Relaxed surfaces of SrSiAg2Se4 (I-42m)

Miller indices refer to the conventional cell with roughly a = 7.0 Å, c = 7.9 Å. A slab's termination, or an adsorbate's site, needn't be the most stable one. Unless it was free, the lattice is the bulk crystal's, which may come from another functional.

A (100) slab (6 Ag, 12 Se, 3 Si and 3 Sr atoms), relaxed in r2SCAN+rVV10 with the first 8 atoms held:
24
Lattice="7.0961 0 0 0 7.8086 0 0 0 25.1741" pbc="T T F"
Se 4.887 1.261 11.248
Se 2.209 6.548 11.248
Si 3.548 0 12.587
Ag 0 1.952 12.587
Sr 3.548 3.904 12.587
Ag 0 5.856 12.587
Se 2.209 1.261 13.926
Se 4.887 6.548 13.926
Se 5.914 2.424 7.595
Se 1.182 5.385 7.595
Si 0 3.904 8.841
Ag 3.765 2.509 9.027
Ag 3.332 5.299 9.027
Sr 0 0 9.284
Se 1.447 2.709 10.226
Se 5.649 5.1 10.226
Se 5.649 2.709 14.948
Se 1.447 5.1 14.948
Sr 0 0 15.89
Ag 3.332 2.509 16.147
Ag 3.765 5.299 16.147
Si 0 3.904 16.333
Se 1.182 2.424 17.58
Se 5.914 5.385 17.58

A (101) slab (12 Ag, 24 Se, 6 Si and 6 Sr atoms), relaxed in r2SCAN+rVV10 with the first 22 atoms held:
48
Lattice="7.0961 0 0 0 10.5512 0 0 0 31.1547" pbc="T T F"
Se 5.757 2.922 12.165
Se 2.209 8.198 12.165
Sr 3.548 0.503 12.952
Sr 0 5.779 12.952
Se 2.209 3.36 13.738
Se 5.757 8.636 13.738
Ag 0 1.948 14.264
Ag 3.548 7.224 14.264
Se 4.887 5.226 15.434
Se 1.339 10.502 15.434
Si 3.548 3.393 15.577
Si 0 8.668 15.577
Se 4.887 1.559 15.72
Se 1.339 6.835 15.72
Ag 0 4.837 16.89
Ag 3.548 10.113 16.89
Se 2.209 3.425 17.416
Se 5.757 8.701 17.416
Sr 0 1.006 18.203
Sr 3.548 6.282 18.203
Se 5.757 3.863 18.99
Se 2.209 9.139 18.99
Se 5.945 2.768 8.385
Se 2.167 8.258 8.389
Sr 0.017 10.456 8.352
Ag 0.164 7.138 9.54
Ag 3.767 2.143 9.639
Se 1.349 4.792 10.229
Si 3.502 8.159 10.249
Se 4.81 10.053 10.243
Si 0.033 2.966 10.315
Se 4.928 6.399 10.295
Se 1.508 1.205 10.555
Ag 3.598 4.363 11.545
Ag 7.041 9.404 11.517
Ag 3.493 2.657 19.637
Ag 0.05 7.698 19.609
Se 5.056 0.305 20.6
Si 3.582 9.095 20.84
Se 1.262 2.008 20.911
Si 7.05 3.902 20.906
Se 1.38 5.662 20.859
Se 4.897 7.269 20.926
Ag 0.219 9.918 21.515
Ag 3.712 4.922 21.614
Sr 3.566 1.605 22.802
Se 5.715 3.803 22.765
Se 2.397 9.293 22.77

A (001) slab (6 Ag, 12 Se, 3 Si and 3 Sr atoms), relaxed in r2SCAN+rVV10 with the first 10 atoms held:
24
Lattice="7.0961 0 0 0 7.0961 0 0 0 27.1129" pbc="T T F"
Ag 3.548 0 11.604
Ag 0 3.548 11.604
Se 2.209 2.209 12.296
Se 4.887 4.887 12.296
Sr 0 0 13.556
Si 3.548 3.548 13.556
Se 4.887 2.209 14.817
Se 2.209 4.887 14.817
Ag 3.548 0 15.509
Ag 0 3.548 15.509
Se 1.348 1.438 8.299
Se 5.748 5.658 8.299
Ag 0 3.548 8.561
Si 0 0 9.464
Sr 3.548 3.548 9.796
Se 5.748 1.307 10.817
Se 1.348 5.789 10.817
Se 1.348 1.307 16.296
Se 5.748 5.789 16.296
Sr 3.548 3.548 17.317
Si 0 0 17.649
Ag 0 3.548 18.552
Se 5.748 1.438 18.813
Se 1.348 5.658 18.813

A (211) slab (8 Ag, 16 Se, 4 Si and 4 Sr atoms), relaxed in r2SCAN+rVV10 with the first 13 atoms held:
32
Lattice="6.3577 0 0 0.8352 10.5181 0 0 0 26.5049" pbc="T T F"
Ag 3.179 5.984 11.455
Se 0.774 7.152 11.521
Se 4.68 0.183 11.749
Se 4.734 3.857 11.91
Sr 2.398 9.889 12.19
Ag 0.781 3.276 12.925
Se 4.089 7.329 13.58
Si 6.358 7.181 13.66
Ag 4.741 0.568 14.395
Se 2.337 1.736 14.461
Se 0.72 5.285 14.689
Se 0.774 8.959 14.85
Sr 3.96 4.473 15.13
Se 6.43 7.382 7.68
Si 2.122 7.463 8.413
Se 4.729 2.164 8.516
Se 3.14 5.548 8.704
Ag 0.304 0.552 8.939
Se 3.079 9.384 8.889
Sr 6.416 4.705 9.447
Ag 5.685 8.908 9.745
Si 4.004 2.096 10.654
Se 1.729 2.218 10.674
Ag 3.338 8.093 16.071
Si 1.591 1.689 16.646
Se 5.654 1.887 16.656
Ag 0.686 5.493 17.36
Sr 6.113 9.445 17.654
Se 2.981 10.244 17.711
Se 2.294 3.488 17.879
Se 4.806 6.673 17.888
Ag 4.865 4.005 18.114
